Relaxed structures from a DFT study of vanadium on W's site beside O on Se's site in free-standing monolayer 2H-WSe2

They can include metastable forms and reference structures, such as a clean host or a free molecule. Learned potentials proposed many of the starting structures, and made any amorphous part.

A slab (OSe71VW35, charge -1), relaxed in r2SCAN+rVV10:
108
Lattice="19.7951 0 0 -9.8975 17.143 0 0 0 19" pbc="T T F"
Se 0 1.873 7.697
Se 3.289 1.918 7.905
Se 16.506 1.918 7.905
Se -1.657 4.746 7.902
Se 1.657 4.746 7.902
Se 4.954 4.764 7.947
Se 14.841 4.764 7.947
Se 0 7.622 7.931
Se 9.898 13.331 7.946
Se -8.294 16.21 7.934
Se -4.95 16.188 7.93
Se 4.951 16.188 7.93
Se 8.294 16.21 7.934
Se 6.592 1.908 7.956
Se 9.898 1.908 7.969
Se 13.204 1.908 7.956
Se 8.249 4.762 7.972
Se 11.547 4.762 7.972
Se -3.3 7.613 7.953
Se 3.301 7.613 7.952
Se 6.6 7.62 7.971
Se 9.898 7.62 7.977
Se 13.196 7.62 7.971
Se -4.952 10.476 7.967
Se -1.651 10.476 7.959
Se 1.652 10.476 7.958
Se 4.952 10.476 7.967
Se 8.248 10.477 7.972
Se 11.547 10.477 7.971
Se -6.605 13.339 7.952
Se -3.301 13.333 7.96
Se 0 13.334 7.961
Se 3.302 13.333 7.96
Se 6.606 13.339 7.951
Se -1.65 16.192 7.961
Se 1.651 16.192 7.961
V 0 0.143 9.496
W -1.535 2.793 9.498
W 1.536 2.793 9.497
W 3.282 0.011 9.567
W 6.582 -0.001 9.614
W 9.898 0 9.627
W 13.213 -0.001 9.614
W 16.513 0.012 9.568
W 4.921 2.86 9.602
W 8.239 2.854 9.63
W 11.557 2.854 9.631
W 14.875 2.86 9.602
W -3.287 5.691 9.6
W 0 5.691 9.565
W 3.287 5.691 9.6
W 6.591 5.711 9.629
W 9.898 5.713 9.639
W 13.205 5.711 9.63
W -4.941 8.566 9.629
W -1.645 8.559 9.612
W 1.645 8.559 9.611
W 4.942 8.567 9.629
W 8.246 8.573 9.639
W 11.549 8.574 9.639
W -6.599 11.44 9.629
W -3.3 11.428 9.625
W 0 11.426 9.623
W 3.3 11.427 9.625
W 6.599 11.441 9.629
W 9.898 11.439 9.629
W -4.958 14.297 9.613
W -1.652 14.286 9.624
W 1.652 14.287 9.624
W 4.959 14.296 9.613
W 8.263 14.302 9.602
W 11.532 14.302 9.602
O 0 1.888 10.496
Se 3.19 1.909 11.22
Se 16.606 1.909 11.221
Se -1.603 4.668 11.221
Se 1.604 4.668 11.22
Se -8.34 16.296 11.188
Se 8.341 16.296 11.187
Se 6.562 1.903 11.278
Se 9.898 1.903 11.292
Se 13.234 1.903 11.278
Se 4.922 4.748 11.277
Se 14.873 4.748 11.278
Se 8.239 4.757 11.297
Se 11.556 4.757 11.297
Se -3.281 7.59 11.277
Se 0 7.577 11.26
Se 3.281 7.59 11.277
Se 6.589 7.616 11.296
Se 9.898 7.621 11.303
Se 13.207 7.616 11.296
Se -4.948 10.478 11.291
Se -1.648 10.464 11.283
Se 1.648 10.463 11.283
Se 4.948 10.478 11.291
Se 8.247 10.489 11.296
Se 11.548 10.489 11.296
Se -3.31 13.341 11.283
Se 0 13.333 11.287
Se 3.31 13.341 11.283
Se -6.616 13.366 11.28
Se 6.617 13.366 11.281
Se 9.898 13.364 11.28
Se -4.99 16.21 11.265
Se -1.663 16.195 11.284
Se 1.663 16.195 11.284
Se 4.99 16.21 11.265

A slab (OSe71VW35, charge -1), relaxed in HSE06:
108
Lattice="19.7233 0 0 -9.8616 17.0809 0 0 0 19" pbc="T T F"
Se 0 1.863 7.707
Se 3.277 1.911 7.906
Se 16.447 1.911 7.905
Se -1.65 4.727 7.904
Se 1.651 4.727 7.904
Se 4.936 4.747 7.945
Se 14.788 4.747 7.945
Se 0 7.594 7.93
Se -6.584 13.292 7.95
Se 6.584 13.293 7.949
Se 9.862 13.28 7.942
Se -4.934 16.13 7.929
Se 4.934 16.13 7.929
Se -8.271 16.156 7.938
Se 8.272 16.156 7.937
Se 6.568 1.901 7.954
Se 9.862 1.901 7.966
Se 13.156 1.901 7.954
Se 8.219 4.745 7.969
Se 11.505 4.745 7.969
Se -3.289 7.585 7.951
Se 3.289 7.585 7.951
Se 6.576 7.593 7.968
Se 9.862 7.592 7.974
Se 13.148 7.592 7.968
Se -4.935 10.438 7.964
Se -1.646 10.438 7.956
Se 1.646 10.438 7.956
Se 4.935 10.439 7.964
Se 8.218 10.439 7.968
Se 11.506 10.439 7.968
Se -3.291 13.285 7.958
Se 0 13.286 7.958
Se 3.291 13.285 7.958
Se -1.645 16.134 7.958
Se 1.645 16.134 7.958
V 0 0.145 9.494
W -1.531 2.781 9.499
W 1.531 2.781 9.499
W 3.269 0.012 9.564
W 6.558 -0.001 9.608
W 9.862 0 9.621
W 13.165 -0.001 9.608
W 16.455 0.012 9.564
W 8.209 2.844 9.624
W 11.514 2.844 9.624
W 4.903 2.851 9.597
W 14.82 2.851 9.597
W 0 5.672 9.563
W 3.277 5.67 9.596
W 6.567 5.69 9.623
W 9.862 5.692 9.633
W 13.156 5.69 9.623
W 16.447 5.67 9.596
W -4.924 8.535 9.622
W -1.639 8.528 9.606
W 1.639 8.528 9.606
W 4.924 8.536 9.622
W 8.216 8.542 9.632
W 11.507 8.542 9.632
W -6.576 11.399 9.622
W -3.289 11.386 9.619
W 0 11.385 9.617
W 3.289 11.386 9.619
W 6.576 11.399 9.622
W 9.862 11.396 9.623
W -4.942 14.245 9.607
W -1.646 14.235 9.617
W 1.646 14.235 9.617
W 4.942 14.245 9.607
W 8.238 14.249 9.596
W 11.485 14.249 9.596
O 0 1.88 10.491
Se 3.183 1.902 11.214
Se 16.541 1.902 11.214
Se -1.599 4.653 11.214
Se 1.599 4.653 11.214
Se -8.315 16.239 11.176
Se 8.316 16.239 11.176
Se 6.538 1.897 11.269
Se 9.862 1.896 11.282
Se 13.185 1.896 11.268
Se 4.906 4.732 11.269
Se 8.209 4.74 11.287
Se 11.514 4.739 11.287
Se 14.817 4.731 11.269
Se -3.27 7.563 11.268
Se 0 7.551 11.253
Se 3.27 7.563 11.268
Se 6.565 7.588 11.286
Se 9.862 7.593 11.293
Se 13.158 7.588 11.286
Se -4.931 10.441 11.281
Se -1.642 10.426 11.273
Se 1.642 10.426 11.273
Se 4.931 10.441 11.281
Se 11.506 10.45 11.286
Se 8.217 10.45 11.286
Se -6.595 13.319 11.27
Se -3.299 13.293 11.273
Se 0 13.285 11.277
Se 3.299 13.293 11.273
Se 6.595 13.319 11.27
Se 9.862 13.313 11.272
Se -1.657 16.136 11.274
Se 1.657 16.136 11.274
Se -4.973 16.151 11.257
Se 4.973 16.151 11.256

A slab (OSe71VW35, charge -2, net moment 1 μB), relaxed in r2SCAN+rVV10:
108
Lattice="19.7951 0 0 -9.8975 17.143 0 0 0 19" pbc="T T F"
Se 0.001 1.928 7.683
Se 3.283 1.919 7.912
Se 16.513 1.918 7.91
Se -1.662 4.775 7.9
Se 1.664 4.776 7.9
Se 0 7.639 7.936
Se -4.957 16.187 7.943
Se 4.958 16.186 7.941
Se 6.589 1.907 7.969
Se 9.897 1.906 7.982
Se 13.207 1.906 7.968
Se 4.952 4.766 7.959
Se 8.248 4.759 7.988
Se 11.547 4.759 7.987
Se 14.844 4.766 7.958
Se -3.301 7.625 7.959
Se 3.301 7.625 7.96
Se 6.598 7.618 7.986
Se 9.898 7.615 7.992
Se 13.197 7.618 7.986
Se -4.952 10.476 7.98
Se -1.652 10.485 7.969
Se 1.651 10.484 7.969
Se 4.951 10.476 7.98
Se 8.245 10.467 7.989
Se 11.551 10.467 7.989
Se -6.596 13.328 7.952
Se -3.302 13.335 7.974
Se 0 13.338 7.97
Se 3.301 13.335 7.973
Se 6.597 13.327 7.951
Se 9.898 13.303 7.955
Se -8.301 16.184 7.956
Se -1.653 16.193 7.974
Se 1.652 16.193 7.973
Se 8.303 16.184 7.956
V 0.001 0.232 9.499
W -1.538 2.831 9.496
W 1.539 2.833 9.496
W 3.278 0.013 9.574
W 9.897 0.001 9.639
W 16.517 0.013 9.573
W 8.238 2.85 9.643
W 11.558 2.849 9.642
W 4.913 2.86 9.61
W 14.884 2.859 9.609
W -3.286 5.708 9.607
W 0 5.71 9.567
W 3.287 5.708 9.608
W 6.589 5.709 9.642
W 13.207 5.708 9.641
W -4.938 8.566 9.641
W -1.646 8.568 9.62
W 1.645 8.568 9.62
W 4.938 8.566 9.641
W -6.592 11.443 9.642
W -3.299 11.43 9.637
W 0 11.434 9.633
W 3.298 11.43 9.637
W 6.591 11.444 9.642
W 9.898 11.427 9.644
W 8.257 14.237 9.614
W 11.538 14.238 9.615
W -4.963 14.292 9.624
W -1.65 14.287 9.635
W 1.649 14.287 9.635
W 4.963 14.292 9.623
W -3.319 17.141 9.625
W 3.319 17.14 9.623
W 9.898 5.71 9.653
W 8.245 8.564 9.653
W 11.551 8.564 9.653
O 0 1.963 10.504
Se 3.175 1.913 11.222
Se 16.621 1.912 11.221
Se -1.603 4.691 11.226
Se 1.604 4.692 11.227
Se -8.352 16.271 11.176
Se 8.353 16.272 11.175
Se 6.554 1.902 11.286
Se 9.898 1.901 11.304
Se 13.242 1.902 11.285
Se 4.916 4.749 11.284
Se 14.88 4.747 11.283
Se 8.237 4.752 11.308
Se 11.559 4.752 11.308
Se -3.278 7.597 11.288
Se 0 7.588 11.267
Se 3.278 7.598 11.289
Se 6.585 7.612 11.308
Se 9.898 7.615 11.317
Se 13.211 7.611 11.308
Se -4.945 10.477 11.302
Se -1.647 10.469 11.292
Se 1.646 10.469 11.292
Se 4.945 10.478 11.302
Se 8.241 10.479 11.307
Se 11.553 10.479 11.307
Se -3.31 13.343 11.293
Se 0 13.336 11.3
Se 3.31 13.343 11.292
Se 9.897 13.337 11.298
Se -6.606 13.356 11.305
Se 6.606 13.356 11.304
Se -5 16.212 11.272
Se -1.666 16.196 11.294
Se 1.666 16.196 11.293
Se 5.001 16.211 11.271

A slab (OSe71VW35, charge +1), relaxed in rev-vdW-DF2:
108
Lattice="19.8263 0 0 -9.9132 17.1701 0 0 0 19" pbc="T T F"
Se 0 1.874 7.681
Se 3.309 1.921 7.883
Se 6.605 1.91 7.943
Se 13.221 1.91 7.942
Se 16.517 1.921 7.882
Se -1.66 4.755 7.884
Se 1.66 4.755 7.884
Se 4.966 4.776 7.928
Se 14.86 4.776 7.928
Se -3.309 7.626 7.932
Se 0 7.64 7.909
Se 3.309 7.625 7.932
Se 6.609 7.63 7.95
Se 13.217 7.63 7.95
Se -1.652 10.494 7.936
Se 1.652 10.494 7.936
Se -6.599 13.351 7.923
Se -3.305 13.355 7.945
Se 0 13.359 7.945
Se 3.305 13.355 7.944
Se 6.599 13.351 7.923
Se 9.913 13.374 7.945
Se -8.303 16.237 7.949
Se -4.951 16.218 7.921
Se -1.647 16.218 7.94
Se 1.647 16.218 7.94
Se 4.951 16.218 7.921
Se 8.303 16.237 7.949
Se 9.913 1.914 7.954
Se 8.265 4.77 7.953
Se 11.561 4.77 7.953
Se 9.913 7.634 7.961
Se -4.96 10.494 7.953
Se 4.96 10.494 7.953
Se 8.265 10.494 7.955
Se 11.561 10.494 7.955
V 0 0.208 9.533
W -1.559 2.791 9.493
W 1.559 2.791 9.493
W 3.292 0.02 9.576
W 9.913 0.002 9.63
W 16.534 0.021 9.575
W 4.929 2.872 9.604
W 8.251 2.862 9.633
W 11.576 2.862 9.633
W 14.897 2.872 9.604
W -3.29 5.699 9.597
W 0 5.71 9.564
W 3.29 5.699 9.597
W 6.607 5.72 9.629
W 9.913 5.724 9.64
W 13.219 5.72 9.629
W -4.951 8.578 9.628
W -1.651 8.574 9.608
W 1.651 8.574 9.608
W 4.952 8.578 9.628
W 8.254 8.586 9.638
W 11.573 8.586 9.638
W -3.298 11.445 9.626
W 0 11.445 9.621
W 3.298 11.445 9.625
W 6.619 11.46 9.63
W 9.913 11.469 9.633
W 13.208 11.461 9.63
W -8.228 14.306 9.612
W -4.969 14.319 9.617
W -1.655 14.314 9.625
W 1.655 14.314 9.625
W 4.969 14.319 9.616
W 8.228 14.306 9.612
W -3.305 17.167 9.618
W 3.305 17.167 9.618
O 0 1.897 10.507
Se 3.205 1.923 11.247
Se 16.622 1.923 11.247
Se -1.603 4.677 11.231
Se 1.603 4.677 11.231
Se -8.34 16.307 11.201
Se 8.34 16.307 11.201
Se 6.574 1.908 11.298
Se 9.913 1.911 11.312
Se 13.252 1.908 11.297
Se 4.932 4.762 11.296
Se 8.254 4.766 11.318
Se 11.572 4.766 11.318
Se 14.894 4.763 11.296
Se -3.287 7.602 11.293
Se 0 7.595 11.277
Se 3.287 7.602 11.293
Se 6.597 7.626 11.317
Se 9.913 7.635 11.319
Se 13.229 7.626 11.317
Se -4.955 10.494 11.305
Se -1.647 10.478 11.302
Se 1.647 10.478 11.302
Se 4.955 10.494 11.305
Se 8.263 10.502 11.315
Se 11.564 10.502 11.315
Se -6.604 13.372 11.318
Se -3.312 13.36 11.302
Se 0 13.355 11.304
Se 3.312 13.36 11.301
Se 6.604 13.372 11.318
Se 9.913 13.399 11.293
Se -4.986 16.239 11.286
Se -1.658 16.22 11.31
Se 1.658 16.22 11.31
Se 4.986 16.239 11.285

A slab (OSe71VW35, net moment 1 μB), relaxed in rev-vdW-DF2:
108
Lattice="19.8263 0 0 -9.9132 17.1701 0 0 0 19" pbc="T T F"
Se 0.001 1.879 7.682
Se 3.304 1.922 7.888
Se 6.606 1.911 7.943
Se 13.221 1.911 7.942
Se 16.523 1.922 7.886
Se -1.661 4.756 7.886
Se 1.661 4.757 7.886
Se 4.965 4.773 7.931
Se 14.862 4.774 7.931
Se -3.307 7.627 7.934
Se 0 7.638 7.912
Se 3.307 7.627 7.934
Se -1.653 10.494 7.94
Se 1.653 10.494 7.939
Se -6.601 13.353 7.929
Se -3.303 13.355 7.945
Se 0 13.357 7.945
Se 3.303 13.355 7.945
Se 6.602 13.353 7.928
Se 9.914 13.367 7.942
Se -8.298 16.237 7.945
Se -4.95 16.216 7.92
Se -1.649 16.219 7.944
Se 1.649 16.219 7.943
Se 4.951 16.216 7.919
Se 8.299 16.237 7.945
Se 9.913 1.913 7.955
Se 8.263 4.771 7.955
Se 11.563 4.771 7.955
Se 6.61 7.632 7.952
Se 9.913 7.633 7.961
Se 13.216 7.632 7.952
Se -4.959 10.492 7.952
Se 4.959 10.492 7.952
Se 8.263 10.495 7.955
Se 11.564 10.495 7.955
V 0.001 0.186 9.523
W -1.551 2.797 9.497
W 1.552 2.797 9.498
W 3.298 0.018 9.575
W 6.603 -0.001 9.618
W 9.913 0.001 9.629
W 13.224 -0.001 9.617
W 16.529 0.019 9.574
W 4.929 2.867 9.605
W 8.252 2.862 9.633
W 11.574 2.862 9.632
W 14.898 2.867 9.604
W -3.293 5.702 9.599
W 0 5.706 9.564
W 3.293 5.702 9.6
W 6.604 5.722 9.63
W 9.913 5.723 9.64
W 13.222 5.721 9.63
W -4.951 8.578 9.628
W -1.649 8.575 9.61
W 1.648 8.575 9.61
W 4.951 8.578 9.628
W 8.257 8.588 9.638
W 11.57 8.588 9.638
W -3.302 11.446 9.626
W 0 11.444 9.622
W 3.301 11.446 9.625
W -6.613 11.458 9.63
W 6.613 11.459 9.629
W 9.913 11.462 9.631
W -8.241 14.312 9.61
W -4.964 14.318 9.617
W -1.653 14.312 9.625
W 1.653 14.313 9.625
W 4.965 14.318 9.615
W 8.241 14.312 9.609
O 0 1.892 10.502
Se 3.202 1.92 11.246
Se 16.625 1.92 11.245
Se -1.606 4.68 11.233
Se 1.606 4.68 11.234
Se -8.337 16.308 11.199
Se 8.337 16.309 11.198
Se 6.575 1.909 11.298
Se 9.914 1.909 11.311
Se 13.252 1.908 11.296
Se 4.932 4.76 11.295
Se 8.253 4.767 11.316
Se 11.573 4.766 11.316
Se 14.894 4.76 11.294
Se -3.287 7.603 11.293
Se 0 7.592 11.276
Se 3.286 7.603 11.293
Se 6.599 7.628 11.315
Se 9.913 7.634 11.318
Se 13.227 7.627 11.314
Se -4.954 10.492 11.306
Se -1.649 10.479 11.3
Se 1.649 10.479 11.3
Se 4.954 10.493 11.305
Se 8.261 10.504 11.313
Se 11.565 10.504 11.314
Se -6.609 13.375 11.31
Se -3.311 13.361 11.302
Se 0 13.354 11.304
Se 3.311 13.361 11.3
Se 6.609 13.376 11.31
Se 9.913 13.393 11.293
Se -4.986 16.236 11.286
Se -1.66 16.221 11.306
Se 1.661 16.221 11.306
Se 4.987 16.236 11.285

A slab (OSe71VW35, charge -1), relaxed in rev-vdW-DF2:
108
Lattice="19.8263 0 0 -9.9132 17.1701 0 0 0 19" pbc="T T F"
Se 0 1.875 7.685
Se 3.295 1.921 7.889
Se 6.603 1.911 7.937
Se 13.224 1.911 7.938
Se 16.532 1.921 7.889
Se -1.66 4.754 7.886
Se 1.66 4.754 7.886
Se 4.961 4.772 7.929
Se 14.866 4.772 7.93
Se -3.306 7.626 7.934
Se 0 7.634 7.913
Se 3.306 7.626 7.934
Se -4.96 10.493 7.947
Se -1.654 10.493 7.939
Se 1.654 10.493 7.939
Se 4.96 10.493 7.947
Se -6.616 13.361 7.932
Se -3.306 13.354 7.94
Se 0 13.355 7.941
Se 3.307 13.354 7.94
Se 6.616 13.361 7.932
Se 9.913 13.353 7.927
Se -8.308 16.237 7.918
Se -4.958 16.213 7.911
Se -1.653 16.218 7.941
Se 1.653 16.218 7.941
Se 4.958 16.213 7.911
Se 8.308 16.237 7.918
Se 9.913 1.911 7.95
Se 8.262 4.77 7.953
Se 11.565 4.77 7.953
Se 6.61 7.633 7.952
Se 9.913 7.633 7.958
Se 13.217 7.633 7.952
Se 8.261 10.495 7.952
Se 11.565 10.495 7.952
V 0 0.141 9.497
W -1.539 2.798 9.5
W 1.539 2.798 9.5
W 3.288 0.011 9.566
W 6.593 -0.001 9.611
W 9.913 0 9.624
W 13.233 -0.002 9.611
W 16.538 0.011 9.566
W 4.929 2.864 9.6
W 8.252 2.859 9.627
W 11.575 2.859 9.628
W 14.898 2.864 9.601
W -3.292 5.702 9.599
W 0 5.702 9.565
W 3.292 5.702 9.599
W 6.601 5.721 9.627
W 9.913 5.723 9.636
W 13.225 5.721 9.627
W -4.949 8.58 9.626
W -1.647 8.574 9.609
W 1.647 8.574 9.609
W 4.949 8.581 9.626
W 8.259 8.588 9.635
W 11.568 8.588 9.635
W -3.305 11.446 9.622
W 0 11.444 9.619
W 3.305 11.446 9.622
W -6.609 11.459 9.625
W 6.609 11.46 9.625
W 9.913 11.457 9.626
W -4.965 14.319 9.61
W -1.654 14.309 9.62
W 1.654 14.309 9.62
W 4.966 14.319 9.61
W 8.275 14.325 9.599
W 11.552 14.325 9.599
O 0 1.889 10.505
Se 3.198 1.912 11.235
Se 16.629 1.912 11.236
Se -1.607 4.678 11.237
Se 1.607 4.678 11.236
Se -8.354 16.321 11.201
Se 8.354 16.321 11.2
Se 6.573 1.906 11.291
Se 9.913 1.906 11.305
Se 13.254 1.906 11.292
Se 4.93 4.756 11.291
Se 8.252 4.765 11.31
Se 11.574 4.765 11.31
Se 14.896 4.756 11.292
Se -3.287 7.603 11.291
Se 0 7.59 11.275
Se 3.287 7.603 11.291
Se 6.599 7.628 11.309
Se 9.913 7.634 11.315
Se 13.227 7.628 11.309
Se -4.956 10.495 11.304
Se -1.651 10.481 11.296
Se 1.651 10.481 11.296
Se 4.956 10.495 11.304
Se 8.26 10.506 11.308
Se 11.566 10.506 11.308
Se -6.626 13.388 11.293
Se -3.315 13.362 11.296
Se 0 13.354 11.299
Se 3.315 13.362 11.295
Se 6.627 13.388 11.294
Se 9.913 13.386 11.293
Se -4.997 16.235 11.279
Se -1.665 16.22 11.296
Se 1.665 16.22 11.297
Se 4.998 16.235 11.279
